Relaxed point defects in La8Si5ON14 (P-1)

Each is one defect in a periodic cell, named by the atoms that it adds and removes. Nearby atoms may have rearranged, and its site needn't be the most stable one. Unless it was free, the lattice is the bulk crystal's, which may come from another functional.

Si in place of one O atom (La32N56O3Si21, charge +1, atomic moments summing to 0.5 μB), loosely relaxed in r2SCAN:
112
Lattice="-11.497 0.0023 -0.0002 -5.5757 11.394 0.0148 -0.0016 -5.0963 -12.4745" pbc="T T T"
N -11.505 -5.012 -12.421
N -11.849 -1.399 -12.18
Si -6.985 2.689 -12.126
Si -12.801 2.76 -12.079
N -5.984 -1.339 -12.017
La -15.493 4.358 -12.019
La -9.541 4.603 -11.927
N -3.15 -1.159 -11.835
La -10.003 1.441 -11.497
N -7.128 4.24 -11.42
N -13.076 4.324 -11.363
La -4.32 1.147 -11.265
N -9.269 -1.194 -11.194
Si -12.289 5.811 -11.127
Si -6.574 5.793 -11.109
N -6.994 1.464 -10.923
N -12.816 1.559 -10.863
N -7.786 -4.3 -10.787
N -7.892 6.859 -10.827
La -10.023 -3.629 -10.579
La -4.416 -3.319 -10.504
La -13.108 -0.696 -10.015
N -11.076 5.731 -9.859
La -7.168 -0.678 -9.842
Si -10.236 -0.648 -9.778
N -5.438 5.699 -9.771
N -9.705 3.257 -9.692
N -4.095 3.119 -9.637
O -4.401 -0.127 -9.138
N -11.206 -2.134 -8.985
La -13.171 3.145 -9.018
La -7.408 3.075 -9.036
Si -4.551 4.575 -8.804
Si -10.228 4.652 -8.824
N -5.715 -2.448 -8.483
La -7.106 7.063 -8.37
N -2.904 -2.355 -8.328
La -12.751 6.921 -8.256
Si -4.361 -1.471 -8.096
N -14.702 5.32 -7.911
Si -9.944 -1.643 -7.836
N -8.957 5.435 -7.822
N -8.689 -2.75 -7.675
N -7.137 0.871 -7.484
N -12.886 0.977 -7.496
La -10.358 1.405 -7.437
N -11.123 4.086 -7.397
La -4.627 1.496 -7.296
N -5.384 4.057 -7.34
N -4.477 -0.916 -6.476
Si -9.593 4.421 -6.505
Si -3.819 4.438 -6.511
La -1.482 -1.285 -6.369
N -10.519 -0.973 -6.391
N -8.525 3.055 -6.373
La -7.041 -1.427 -6.292
N -2.769 3.088 -6.243
Si -7.472 1.723 -6.034
Si -13.157 1.781 -6.005
N -6.718 7.269 -6.001
La -9.814 7.552 -6.003
N -12.335 7.103 -5.868
La -15.528 7.525 -5.866
La -6.709 4.733 -5.268
N -5.946 2.184 -5.161
N -11.643 2.234 -5.135
La -12.402 4.722 -5.127
N -9.804 5.196 -4.984
N -4.103 5.217 -5.014
N -8.07 0.819 -4.644
N -2.22 0.791 -4.639
Si -6.912 7.746 -4.35
Si -12.615 7.703 -4.282
La -4.193 -0.73 -4.087
N -14.085 8.59 -4.122
N -8.382 8.605 -4.12
La -9.969 -0.727 -4.046
N -11.331 8.781 -3.906
N -5.612 8.752 -3.853
Si -12.515 1.705 -3.682
Si -6.809 1.654 -3.714
La -3.97 3.157 -3.492
La -9.66 3.171 -3.361
O -6.874 6.345 -3.411
O -12.557 6.367 -3.262
N -13.118 3.144 -2.901
N -7.33 3.104 -2.897
N -5.921 0.598 -2.692
N -11.579 0.74 -2.612
La -9.928 7.142 -2.49
La -4.155 7.116 -2.499
La -6.972 9.681 -1.981
La -12.718 9.708 -1.935
N -4.405 4.841 -1.706
N -9.282 -0.552 -1.574
N -3.47 -0.497 -1.639
Si -4.792 0.552 -1.367
N -9.803 4.864 -1.427
Si -10.495 0.613 -1.259
La -7.068 5.291 -1.3
La -13.012 5.209 -1.161
N -4.248 2.108 -1.029
N -9.78 2.112 -0.824
N -8.342 7.668 -0.723
N -14.162 7.589 -0.647
N -5.56 7.734 -0.616
N -11.358 7.933 -0.577
La -7.332 1.917 -0.534
La -1.785 1.888 -0.535
Si -4.479 3.696 -0.421
Si -10.23 3.689 -0.232
N -11.363 11.359 -0.055

Si in place of one O atom (La32N56O3Si21, charge +5, atomic moments summing to 0.5 μB), loosely relaxed in r2SCAN:
112
Lattice="-11.497 0.0023 -0.0002 -5.5757 11.394 0.0148 -0.0016 -5.0963 -12.4745" pbc="T T T"
N -11.414 -5.034 -12.388
N -11.721 -1.605 -12.244
Si -6.843 2.729 -12.16
N -6.04 -1.395 -11.962
Si -12.47 2.463 -11.993
La -15.225 4.367 -11.908
La -9.441 4.607 -11.927
N -3.189 -1.178 -11.7
La -9.526 1.556 -11.476
N -7.049 4.229 -11.378
N -9.464 -0.911 -11.314
La -4.46 1.143 -11.346
N -12.79 3.973 -11.166
Si -12.228 5.606 -11.089
Si -6.487 5.783 -11.084
N -11.967 0.928 -10.999
Si -11.184 -0.697 -10.881
N -6.963 1.498 -10.935
N -13.539 6.697 -10.857
N -7.867 6.805 -10.826
La -10.014 -3.558 -10.583
La -4.405 -3.36 -10.492
La -7.222 -0.701 -9.858
N -11.062 5.738 -9.791
N -5.41 5.763 -9.692
La -2.185 -0.426 -9.605
N -9.599 3.241 -9.57
N -4.024 3.16 -9.573
N -11.458 -1.5 -9.353
O -4.557 -0.091 -9.053
La -7.296 3.2 -8.988
La -13.188 3.338 -8.77
Si -10.192 4.658 -8.772
Si -4.513 4.623 -8.748
N -5.869 -2.411 -8.55
La -7.201 7.081 -8.367
N -8.984 -2.607 -8.323
La -12.839 6.997 -8.331
N -3.053 -2.307 -8.236
Si -10.147 -1.369 -8.198
Si -4.557 -1.464 -8.03
N -14.66 5.322 -7.821
N -8.944 5.47 -7.765
N -7.248 0.981 -7.492
N -13.05 1.065 -7.486
La -10.384 1.565 -7.294
N -11.107 4.103 -7.345
N -5.373 4.105 -7.294
La -4.669 1.546 -7.21
N -10.556 -1 -6.577
N -4.739 -0.92 -6.424
Si -9.606 4.507 -6.431
Si -3.838 4.497 -6.417
La -7.179 -1.337 -6.304
La -1.479 -1.27 -6.235
N -8.571 3.132 -6.188
N -2.809 3.138 -6.113
Si -7.494 1.785 -5.997
N -6.659 7.322 -6.05
La -15.544 7.647 -5.996
La -9.914 7.612 -5.983
Si -13.226 1.804 -5.94
N -12.49 7.19 -5.93
La -6.678 4.79 -5.263
N -11.669 2.221 -5.123
N -5.939 2.186 -5.145
La -12.443 4.77 -5.071
N -4.136 5.327 -4.955
N -9.898 5.303 -4.947
N -8.066 0.831 -4.633
N -2.224 0.762 -4.606
Si -6.877 7.759 -4.386
Si -12.681 7.732 -4.306
N -14.107 8.678 -4.158
N -8.331 8.662 -4.191
La -4.202 -0.756 -4.057
La -9.938 -0.729 -4.038
N -11.328 8.704 -3.877
N -5.552 8.736 -3.895
Si -6.774 1.624 -3.695
Si -12.509 1.683 -3.641
La -9.59 3.121 -3.477
La -3.994 3.16 -3.439
O -6.886 6.373 -3.435
O -12.771 6.406 -3.261
N -13.145 3.1 -2.856
N -7.234 3.078 -2.854
N -5.909 0.544 -2.655
N -11.547 0.722 -2.585
La -9.84 7.097 -2.538
La -4.066 7.084 -2.53
La -6.88 9.672 -1.997
La -12.615 9.594 -1.898
N -9.234 -0.644 -1.597
N -3.404 -0.491 -1.605
N -9.758 4.794 -1.643
N -4.4 4.823 -1.619
La -7.017 5.194 -1.398
Si -4.767 0.494 -1.331
Si -10.427 0.554 -1.251
La -13.024 5.107 -1.155
N -9.647 2.054 -0.871
N -4.289 2.059 -0.919
N -8.174 7.692 -0.79
La -7.279 1.767 -0.568
N -5.388 7.783 -0.589
N -11.154 7.85 -0.588
La -1.816 1.755 -0.528
Si -10.106 3.65 -0.446
Si -4.499 3.659 -0.337
N -13.99 7.259 -0.311
N -11.344 11.215 -0.037

Si in place of one O atom (La32N56O3Si21, charge -1, atomic moments summing to 0.5 μB), loosely relaxed in r2SCAN:
112
Lattice="-11.497 0.0023 -0.0002 -5.5757 11.394 0.0148 -0.0016 -5.0963 -12.4745" pbc="T T T"
N -5.743 -5.047 -12.468
N -11.473 -5.043 -12.446
Si -12.748 2.716 -12.122
Si -6.909 2.674 -12.119
N -8.657 -1.178 -11.963
La -15.39 4.433 -11.965
N -11.52 -1.505 -11.903
N -5.759 -1.488 -11.944
N -2.936 -1.175 -11.899
La -9.584 4.532 -11.918
La -9.959 1.26 -11.725
N -7.15 4.229 -11.422
N -12.954 4.277 -11.397
La -4.181 1.144 -11.303
Si -12.304 5.821 -11.119
Si -6.522 5.769 -11.117
N -12.799 1.495 -10.918
N -6.81 1.459 -10.909
N -7.816 6.868 -10.835
N -13.548 6.97 -10.814
La -4.354 -3.344 -10.5
La -10.108 -3.323 -10.449
La -7.093 -0.768 -10.027
La -12.891 -0.749 -9.969
N -5.353 5.711 -9.812
N -11.147 5.783 -9.804
N -9.7 3.358 -9.729
N -3.96 3.157 -9.61
Si -9.883 0.061 -9.329
O -4.376 -0.116 -9.166
La -13.07 3.077 -9.053
La -7.492 2.976 -9.049
Si -4.515 4.593 -8.795
Si -10.267 4.687 -8.807
N -11.474 -2.555 -8.453
N -5.743 -2.432 -8.508
N -2.953 -2.389 -8.358
La -7.094 6.98 -8.358
La -12.861 6.983 -8.31
Si -4.377 -1.459 -8.133
N -8.753 -2.594 -7.862
Si -10.16 -1.582 -7.885
N -14.738 5.377 -7.816
N -9.045 5.489 -7.794
N -7.069 0.948 -7.41
N -13.021 0.983 -7.407
N -11.146 4.064 -7.372
N -5.415 4.062 -7.363
La -4.63 1.511 -7.329
La -10.461 1.462 -7.038
N -4.506 -0.917 -6.505
Si -9.623 4.474 -6.489
Si -3.897 4.467 -6.468
La -7.14 -1.371 -6.413
La -1.523 -1.39 -6.424
N -10.548 -0.965 -6.321
N -8.54 3.123 -6.278
N -2.848 3.13 -6.136
La -9.878 7.597 -6.089
Si -7.451 1.786 -5.979
La -15.673 7.568 -5.996
Si -13.294 1.784 -5.927
N -12.378 7.132 -5.93
N -6.789 7.182 -5.945
La -12.46 4.766 -5.177
La -6.741 4.765 -5.187
N -11.737 2.224 -5.081
N -5.945 2.225 -5.097
N -9.894 5.258 -4.986
N -4.208 5.27 -4.987
N -8.112 0.883 -4.615
N -2.364 0.88 -4.532
Si -12.674 7.719 -4.341
Si -6.975 7.72 -4.322
N -14.126 8.619 -4.205
N -8.41 8.651 -4.171
La -4.246 -0.729 -4.109
La -9.967 -0.799 -4.031
N -11.365 8.74 -3.903
N -5.637 8.672 -3.828
Si -6.83 1.691 -3.663
Si -12.57 1.679 -3.618
La -3.951 3.141 -3.48
La -9.715 3.177 -3.439
O -7.073 6.35 -3.343
O -12.723 6.37 -3.329
N -7.354 3.143 -2.859
N -13.061 3.142 -2.814
N -5.941 0.622 -2.654
N -11.673 0.593 -2.638
La -9.866 7.118 -2.603
La -4.112 7.099 -2.51
La -6.976 9.666 -1.958
La -12.687 9.681 -1.949
N -3.549 -0.605 -1.657
N -4.398 4.83 -1.669
N -9.258 -0.585 -1.595
N -10.198 4.885 -1.621
Si -10.514 0.548 -1.324
Si -4.775 0.551 -1.347
La -12.837 5.182 -1.2
La -7.008 5.174 -1.218
N -9.867 2.097 -1.118
N -4.082 2.073 -1.089
N -14.11 7.578 -0.678
N -8.3 7.56 -0.681
N -5.49 7.8 -0.611
N -11.323 7.878 -0.643
La -7.457 1.898 -0.507
La -1.672 1.899 -0.483
Si -10.098 3.645 -0.404
Si -4.325 3.643 -0.419

Si in place of one O atom (La32N56O3Si21, charge -3, atomic moments summing to 0.5 μB), loosely relaxed in r2SCAN:
112
Lattice="-11.497 0.0023 -0.0002 -5.5757 11.394 0.0148 -0.0016 -5.0963 -12.4745" pbc="T T T"
N -5.741 -5.062 -12.464
N -8.61 -1.164 -12.097
Si -6.901 2.636 -12.127
Si -12.766 2.713 -12.104
N -5.753 -1.529 -11.959
N -11.496 -1.291 -12.016
La -15.408 4.442 -11.951
N -2.933 -1.186 -11.874
La -9.553 4.527 -11.891
La -9.996 1.227 -11.686
N -7.13 4.168 -11.397
N -12.965 4.283 -11.393
La -4.171 1.122 -11.303
Si -6.549 5.736 -11.123
Si -12.317 5.83 -11.112
N -6.782 1.421 -10.92
N -12.83 1.512 -10.884
N -7.955 6.711 -10.889
N -7.963 -4.391 -10.825
La -4.367 -3.368 -10.513
La -10.1 -3.085 -10.421
La -7.112 -0.797 -10.057
La -12.829 -0.752 -9.962
N -5.369 5.699 -9.826
N -11.176 5.778 -9.786
N -9.699 3.362 -9.714
N -3.964 3.157 -9.602
Si -9.873 -0.032 -9.35
O -4.371 -0.102 -9.162
La -7.491 2.937 -9.061
La -13.074 3.096 -9.041
Si -4.523 4.601 -8.798
Si -10.263 4.698 -8.806
N -5.751 -2.419 -8.507
N -2.955 -2.39 -8.385
La -7.071 7.032 -8.429
La -12.887 7.011 -8.306
N -11.477 -2.538 -8.224
Si -4.373 -1.457 -8.149
N -8.748 -2.575 -7.755
Si -10.139 -1.526 -7.803
N -14.735 5.378 -7.822
N -9.035 5.503 -7.803
N -13.029 1.001 -7.401
N -7.025 0.967 -7.4
N -11.129 4.073 -7.366
N -5.404 4.065 -7.357
La -4.602 1.516 -7.326
La -10.431 1.476 -7.094
N -4.481 -0.924 -6.515
Si -9.6 4.487 -6.499
Si -3.887 4.478 -6.467
La -7.127 -1.356 -6.407
La -1.497 -1.382 -6.434
N -8.516 3.134 -6.273
N -10.529 -0.866 -6.25
N -2.831 3.152 -6.13
La -9.848 7.596 -6.103
Si -7.421 1.798 -5.976
La -15.717 7.592 -6
Si -13.28 1.8 -5.917
N -12.338 7.134 -5.928
N -6.82 7.16 -5.945
La -12.432 4.777 -5.176
La -6.726 4.777 -5.196
N -11.741 2.244 -5.07
N -5.916 2.229 -5.086
N -9.871 5.266 -5
N -4.203 5.281 -4.986
N -8.08 0.888 -4.616
N -2.371 0.908 -4.521
Si -12.661 7.727 -4.347
Si -6.977 7.718 -4.328
N -14.119 8.613 -4.199
N -8.403 8.655 -4.176
La -4.237 -0.731 -4.107
La -9.936 -0.796 -4.015
N -11.366 8.758 -3.893
N -5.632 8.664 -3.839
Si -6.805 1.692 -3.659
Si -12.565 1.686 -3.605
La -3.926 3.137 -3.473
La -9.696 3.171 -3.488
O -7.062 6.35 -3.343
O -12.711 6.376 -3.339
N -7.343 3.132 -2.858
N -13.05 3.141 -2.788
N -11.669 0.568 -2.661
N -5.925 0.624 -2.644
La -9.844 7.132 -2.592
La -4.113 7.085 -2.514
La -12.666 9.671 -1.93
La -6.97 9.661 -1.946
N -10.136 4.876 -1.761
N -3.57 -0.653 -1.667
N -4.364 4.81 -1.663
N -9.233 -0.552 -1.561
Si -10.54 0.534 -1.323
Si -4.759 0.536 -1.335
La -7.019 5.138 -1.225
La -12.829 5.18 -1.212
N -4.038 2.046 -1.081
N -9.938 2.096 -1.11
N -8.299 7.528 -0.676
N -14.121 7.588 -0.671
N -11.346 7.847 -0.63
N -5.484 7.787 -0.623
La -7.497 1.854 -0.527
Si -10.075 3.693 -0.497
La -1.62 1.929 -0.383
Si -4.308 3.617 -0.413
N -5.624 11.351 -0.023

Si in place of one N atom (La32N55O4Si21, charge +1), loosely relaxed in r2SCAN:
112
Lattice="-11.497 0.0023 -0.0002 -5.5757 11.394 0.0148 -0.0016 -5.0963 -12.4745" pbc="T T T"
N -11.457 -5.028 -12.422
N -5.723 -5.028 -12.439
Si -7.19 2.641 -12.05
N -11.5 -1.401 -11.982
N -5.769 -1.336 -11.88
N -2.962 -1.129 -11.855
Si -12.688 2.683 -11.886
La -15.357 4.453 -11.923
N -8.7 -1.199 -11.841
La -9.447 4.803 -11.716
N -7.088 4.224 -11.411
N -12.994 4.268 -11.275
La -4.287 1.11 -11.23
La -9.948 1.084 -11.068
Si -12.286 5.802 -11.109
Si -6.507 5.785 -11.109
N -13.553 6.938 -10.853
N -7.188 1.473 -10.796
N -7.828 6.864 -10.836
La -10.107 -3.325 -10.575
N -12.738 1.509 -10.648
La -4.367 -3.256 -10.495
La -12.914 -0.788 -9.985
La -7.213 -0.793 -9.932
N -5.385 5.729 -9.781
N -11.119 5.766 -9.779
N -4.081 3.148 -9.617
N -9.716 3.228 -9.584
O -4.447 -0.072 -9.159
O -10.125 -0.108 -9.055
La -7.393 3.129 -8.958
La -13.188 3.147 -8.894
Si -10.286 4.644 -8.759
Si -4.546 4.609 -8.78
N -11.474 -2.449 -8.6
N -5.716 -2.442 -8.495
La -12.915 7.029 -8.391
La -7.081 7.04 -8.355
N -8.691 -2.349 -8.266
N -2.957 -2.325 -8.343
Si -10.156 -1.487 -8.086
Si -4.393 -1.402 -8.13
N -14.737 5.369 -7.846
N -9.011 5.449 -7.804
N -12.937 0.967 -7.436
N -7.205 0.966 -7.449
La -4.654 1.512 -7.253
N -11.149 4.061 -7.33
N -5.408 4.082 -7.323
La -10.406 1.491 -7.236
N -10.381 -0.955 -6.465
N -4.553 -0.869 -6.511
Si -9.606 4.471 -6.477
Si -3.86 4.469 -6.467
La -7.197 -1.344 -6.405
La -1.484 -1.343 -6.44
N -8.542 3.121 -6.219
N -2.804 3.107 -6.225
La -10.003 7.685 -6.241
Si -13.235 1.76 -5.953
Si -7.476 1.768 -5.961
N -12.557 7.125 -6.022
N -6.62 7.167 -5.982
La -15.611 7.589 -6.018
La -12.458 4.729 -5.184
La -6.689 4.76 -5.18
N -11.694 2.188 -5.102
N -5.931 2.181 -5.125
N -9.908 5.261 -5.005
N -4.13 5.275 -4.982
N -8.074 0.843 -4.579
N -2.327 0.83 -4.592
Si -12.689 7.703 -4.408
Si -6.925 7.74 -4.391
N -8.356 8.681 -4.337
N -14.135 8.596 -4.151
La -10.012 -0.785 -4.093
La -4.207 -0.782 -4.089
N -11.361 8.745 -4.142
N -5.604 8.676 -3.839
Si -6.77 1.653 -3.659
Si -12.565 1.654 -3.647
La -9.661 3.022 -3.468
La -3.959 3.161 -3.435
O -12.602 6.361 -3.389
O -7.142 6.389 -3.379
La -9.724 6.765 -3.071
N -7.266 3.106 -2.85
N -13.094 3.1 -2.837
N -11.656 0.595 -2.635
N -5.895 0.572 -2.644
La -4.136 7.109 -2.455
La -12.728 9.693 -2.082
La -6.988 9.676 -1.953
N -9.996 4.722 -1.789
N -4.413 4.865 -1.676
N -3.38 -0.429 -1.585
N -14.904 10.694 -1.603
Si -10.503 0.52 -1.317
Si -4.747 0.571 -1.322
La -12.703 5.213 -1.217
La -7.085 5.164 -1.196
N -9.793 2.033 -1.047
N -4.173 2.138 -1.028
Si -10.699 7.883 -0.759
N -5.85 7.554 -0.66
N -13.93 7.54 -0.619
La -7.37 1.93 -0.479
La -1.728 1.886 -0.534
Si -10.04 3.65 -0.441
Si -4.346 3.719 -0.395
N -8.82 7.657 -0.441

Si in place of one N atom (La32N55O4Si21, charge +3), loosely relaxed in r2SCAN:
112
Lattice="-11.497 0.0023 -0.0002 -5.5757 11.394 0.0148 -0.0016 -5.0963 -12.4745" pbc="T T T"
N -11.397 -5.021 -12.421
N -5.647 -4.828 -12.345
N -5.796 -1.429 -11.97
Si -12.654 2.51 -11.957
Si -7.14 2.597 -12.032
N -2.977 -1.127 -11.875
La -15.14 4.644 -11.881
N -11.559 -1.471 -11.804
N -8.725 -1.235 -11.761
N -12.541 4.201 -11.791
La -9.552 4.645 -11.822
N -7.168 4.234 -11.538
La -4.25 1.201 -11.268
Si -12.233 5.761 -11.182
Si -6.517 5.754 -11.158
N -13.691 6.632 -10.914
N -7.842 6.825 -10.878
La -9.823 1.072 -10.768
N -7.08 1.5 -10.714
La -4.35 -3.31 -10.579
N -12.752 1.534 -10.585
La -10.16 -3.292 -10.488
La -7.098 -0.819 -9.965
La -12.951 -0.772 -9.923
N -11.191 5.696 -9.785
N -5.427 5.674 -9.804
N -3.955 3.217 -9.673
N -9.699 3.24 -9.568
O -4.431 -0.083 -9.196
O -10.312 -0.101 -8.919
La -13.125 3.111 -8.853
La -7.353 3.187 -8.941
Si -4.514 4.616 -8.803
Si -10.297 4.651 -8.754
N -11.476 -2.501 -8.534
N -5.696 -2.484 -8.535
N -8.688 -2.311 -8.351
La -12.948 7.024 -8.431
La -7.087 7.019 -8.363
N -2.954 -2.339 -8.307
Si -4.392 -1.405 -8.167
Si -10.172 -1.511 -8.037
N -14.754 5.412 -7.831
N -9.07 5.514 -7.788
N -12.953 0.963 -7.402
N -7.215 0.995 -7.443
N -5.384 4.047 -7.356
La -4.655 1.501 -7.279
N -11.142 4.05 -7.32
La -10.387 1.479 -7.109
N -4.61 -0.874 -6.548
Si -9.617 4.491 -6.472
Si -3.868 4.473 -6.477
La -1.492 -1.363 -6.419
La -7.259 -1.316 -6.441
N -10.317 -1.029 -6.399
La -10.062 7.712 -6.393
N -2.798 3.121 -6.241
N -8.509 3.186 -6.236
Si -7.471 1.816 -5.965
N -12.579 7.201 -6.04
N -6.574 7.175 -5.979
La -15.601 7.594 -6.009
Si -13.252 1.767 -5.931
La -12.49 4.759 -5.196
La -6.657 4.782 -5.176
N -11.69 2.173 -5.083
N -5.942 2.184 -5.092
N -9.952 5.224 -4.975
N -4.143 5.268 -4.989
N -8.158 0.943 -4.594
N -2.369 0.895 -4.542
Si -12.692 7.728 -4.397
Si -6.891 7.768 -4.4
N -8.311 8.749 -4.397
La -4.246 -0.737 -4.128
N -14.096 8.658 -4.081
N -11.318 8.716 -4.082
La -9.984 -0.778 -4.043
N -5.594 8.688 -3.784
Si -12.563 1.67 -3.624
Si -6.832 1.686 -3.64
La -9.687 3.069 -3.525
La -3.936 3.125 -3.475
O -12.666 6.367 -3.406
O -7.171 6.415 -3.402
La -9.688 6.957 -3.35
N -7.364 3.139 -2.835
N -13.027 3.157 -2.845
N -11.688 0.58 -2.612
N -5.966 0.604 -2.615
La -4.15 7.089 -2.469
La -12.668 9.64 -2.037
La -6.991 9.689 -1.93
N -4.393 4.831 -1.718
N -3.58 -0.626 -1.622
N -9.178 -0.45 -1.591
Si -10.499 0.637 -1.325
Si -4.76 0.592 -1.33
La -12.919 5.137 -1.257
N -10.237 5.234 -1.32
N -9.966 2.271 -1.155
La -7.036 5.189 -1.193
N -4.041 2.113 -1.114
Si -10.433 7.015 -0.819
N -5.836 7.482 -0.668
N -13.975 7.425 -0.595
La -7.513 1.894 -0.513
La -1.65 1.929 -0.474
Si -4.341 3.681 -0.437
N -8.75 7.485 -0.384
Si -10.139 3.788 -0.281

Si in place of one N atom (La32N55O4Si21, charge +5), loosely relaxed in r2SCAN:
112
Lattice="-11.497 0.0023 -0.0002 -5.5757 11.394 0.0148 -0.0016 -5.0963 -12.4745" pbc="T T T"
N -11.456 -4.991 -12.363
Si -6.961 2.596 -12.048
Si -12.798 2.718 -12.031
La -15.521 4.363 -11.963
N -11.472 -1.646 -11.945
N -8.67 -1.173 -11.877
La -9.444 4.587 -11.855
N -5.716 -1.257 -11.807
N -2.915 -1.284 -11.769
N -7.038 4.197 -11.46
La -9.878 1.054 -11.311
N -12.936 4.197 -11.292
Si -12.253 5.76 -11.153
La -4.392 1.018 -11.076
N -12.647 1.384 -11.066
Si -6.522 5.754 -11.084
N -7.908 6.73 -10.824
N -13.427 6.96 -10.831
N -6.966 1.465 -10.748
La -10.08 -3.43 -10.554
La -4.342 -3.31 -10.419
La -12.852 -0.854 -9.996
La -7.235 -0.794 -9.89
N -11.066 5.719 -9.855
N -5.381 5.702 -9.775
N -9.707 3.19 -9.606
N -4.027 3.152 -9.592
O -10.08 -0.122 -9.218
O -4.497 -0.064 -9.016
La -7.366 3.109 -8.95
La -13.188 3.185 -8.904
Si -10.249 4.634 -8.785
Si -4.513 4.615 -8.764
N -11.472 -2.462 -8.596
N -5.739 -2.459 -8.506
N -2.966 -2.324 -8.35
La -12.811 7.019 -8.355
La -7.087 7.012 -8.381
N -8.705 -2.387 -8.265
Si -10.147 -1.456 -8.178
Si -4.429 -1.446 -8.058
N -14.694 5.402 -7.846
N -8.989 5.422 -7.783
N -12.953 1.043 -7.487
N -7.263 0.964 -7.398
La -10.398 1.535 -7.382
N -11.167 4.124 -7.335
N -5.372 4.107 -7.308
La -4.653 1.525 -7.156
N -10.4 -0.854 -6.588
La -7.29 -1.336 -6.49
La -1.51 -1.299 -6.519
N -4.582 -0.985 -6.405
Si -9.622 4.468 -6.44
Si -3.833 4.528 -6.445
N -8.609 3.092 -6.17
N -14.265 3.181 -6.181
La -9.802 7.56 -6.189
La -15.72 7.662 -6.128
Si -13.212 1.812 -5.972
N -6.745 7.21 -6.006
Si -7.528 1.765 -5.911
N -12.247 7.285 -5.834
La -6.706 4.777 -5.214
N -11.692 2.209 -5.079
N -5.973 2.254 -5.15
La -12.415 4.779 -5.123
N -4.124 5.373 -4.977
N -9.856 5.288 -4.946
N -2.345 0.842 -4.636
N -8.057 0.882 -4.421
Si -6.939 7.761 -4.396
N -14.104 8.869 -4.379
La -10.22 -0.63 -4.252
Si -12.748 7.858 -4.336
N -8.43 8.596 -4.211
La -4.14 -0.774 -4.053
N -5.614 8.738 -3.949
Si -12.611 1.693 -3.646
Si -6.721 1.789 -3.647
La -9.628 3.068 -3.465
La -3.98 3.196 -3.415
O -6.963 6.424 -3.338
O -12.965 6.483 -3.209
N -11.568 8.541 -3.177
N -13.155 3.121 -2.835
N -7.186 3.238 -2.828
N -5.753 0.712 -2.729
La -9.496 6.836 -2.678
N -11.77 0.657 -2.579
La -4.154 7.075 -2.597
La -13.058 10.366 -2.274
Si -12.242 7.504 -1.944
La -6.873 9.655 -1.928
N -10.148 4.733 -1.677
N -15.266 10.515 -1.691
N -3.356 -0.467 -1.564
N -4.248 4.861 -1.584
Si -10.571 0.53 -1.318
Si -4.742 0.525 -1.324
La -6.933 5.173 -1.182
N -9.649 1.949 -1.086
La -12.818 4.815 -1.059
N -13.678 7.882 -1.04
N -4.273 2.086 -0.904
N -8.404 7.491 -0.554
La -1.839 1.681 -0.509
N -5.494 7.594 -0.527
La -7.231 2.042 -0.37
Si -10.023 3.539 -0.429
Si -4.299 3.686 -0.316
N -11.39 11.226 -0.136

Si in place of one N atom (La32N55O4Si21, charge +7), loosely relaxed in r2SCAN:
112
Lattice="-11.497 0.0023 -0.0002 -5.5757 11.394 0.0148 -0.0016 -5.0963 -12.4745" pbc="T T T"
N -11.453 -4.924 -12.403
N -8.858 -0.873 -12.156
Si -6.866 2.674 -12.068
Si -12.835 2.617 -11.954
N -11.67 -1.513 -11.863
La -15.486 4.589 -11.867
N -5.953 -1.472 -11.844
La -9.388 4.684 -11.819
N -12.933 4.238 -11.697
N -3.166 -1.36 -11.6
N -6.995 4.247 -11.425
La -9.886 1.179 -11.224
Si -12.321 5.781 -11.186
Si -6.515 5.819 -11.083
La -4.425 1.11 -11.013
N -13.617 6.859 -10.865
N -12.699 1.478 -10.794
N -6.873 1.473 -10.81
N -7.928 6.752 -10.84
La -10.189 -3.298 -10.526
La -4.437 -3.329 -10.417
La -7.281 -0.783 -9.887
La -13.004 -0.816 -9.848
N -11.228 5.621 -9.844
N -5.354 5.797 -9.778
N -3.99 3.259 -9.65
N -9.673 3.222 -9.631
O -10.009 -0.099 -9.187
O -4.409 -0.063 -8.986
La -7.33 3.143 -8.953
La -13.17 3.19 -8.869
Si -10.288 4.626 -8.797
Si -4.501 4.679 -8.76
N -11.508 -2.383 -8.582
N -5.788 -2.4 -8.548
La -12.872 7.035 -8.397
La -7.12 7.045 -8.363
N -8.729 -2.394 -8.313
N -3 -2.371 -8.241
Si -10.141 -1.434 -8.145
Si -4.447 -1.456 -8.033
N -14.707 5.442 -7.794
N -9.075 5.521 -7.826
N -12.914 1.006 -7.494
N -7.185 0.976 -7.47
La -10.354 1.513 -7.333
N -11.134 4.063 -7.335
N -5.364 4.095 -7.331
La -4.627 1.491 -7.131
La -7.271 -1.332 -6.467
N -10.319 -0.895 -6.522
Si -9.585 4.497 -6.489
La -1.419 -1.316 -6.431
N -4.663 -1.021 -6.371
Si -3.832 4.5 -6.444
N -14.245 3.151 -6.251
N -8.511 3.156 -6.313
La -9.839 7.561 -6.158
La -15.635 7.632 -6.139
Si -13.207 1.774 -5.992
Si -7.47 1.805 -6.003
N -6.597 7.227 -6.006
N -12.28 7.29 -5.89
La -12.432 4.7 -5.192
La -6.648 4.769 -5.221
N -11.701 2.18 -5.082
N -5.939 2.215 -5.133
N -4.112 5.312 -4.96
N -9.784 5.239 -4.949
N -2.369 0.815 -4.664
N -8.14 0.986 -4.592
Si -6.758 7.771 -4.398
Si -12.639 7.734 -4.304
N -8.237 8.642 -4.178
La -9.971 -0.691 -4.124
N -13.862 8.887 -4.145
La -4.122 -0.795 -4.047
N -5.426 8.701 -3.897
Si -12.62 1.63 -3.653
Si -6.79 1.7 -3.675
La -9.609 2.995 -3.676
La -4.005 3.112 -3.446
O -13.035 6.248 -3.379
O -6.772 6.416 -3.349
N -11.28 8.009 -3.155
N -13.214 3.021 -2.818
N -7.279 3.157 -2.841
N -5.885 0.569 -2.727
La -9.127 6.842 -2.736
N -11.74 0.547 -2.641
La -4.111 7.01 -2.61
Si -11.927 6.735 -2.159
La -6.854 9.676 -1.952
La -12.795 9.919 -1.921
N -3.415 -0.466 -1.574
N -9.259 -0.388 -1.574
N -10.907 5.48 -1.501
Si -10.574 0.702 -1.352
N -4.357 4.859 -1.449
Si -4.799 0.557 -1.345
N -10.015 2.336 -1.27
N -4.248 2.119 -1.061
La -6.88 5.169 -1.087
N -13.136 7.342 -1.083
La -13.319 4.72 -0.885
N -8.304 7.568 -0.579
La -1.878 1.667 -0.541
La -7.577 1.943 -0.537
N -5.368 7.745 -0.527
Si -10.353 3.828 -0.449
Si -4.485 3.597 -0.257
N -5.78 0.009 -0.047
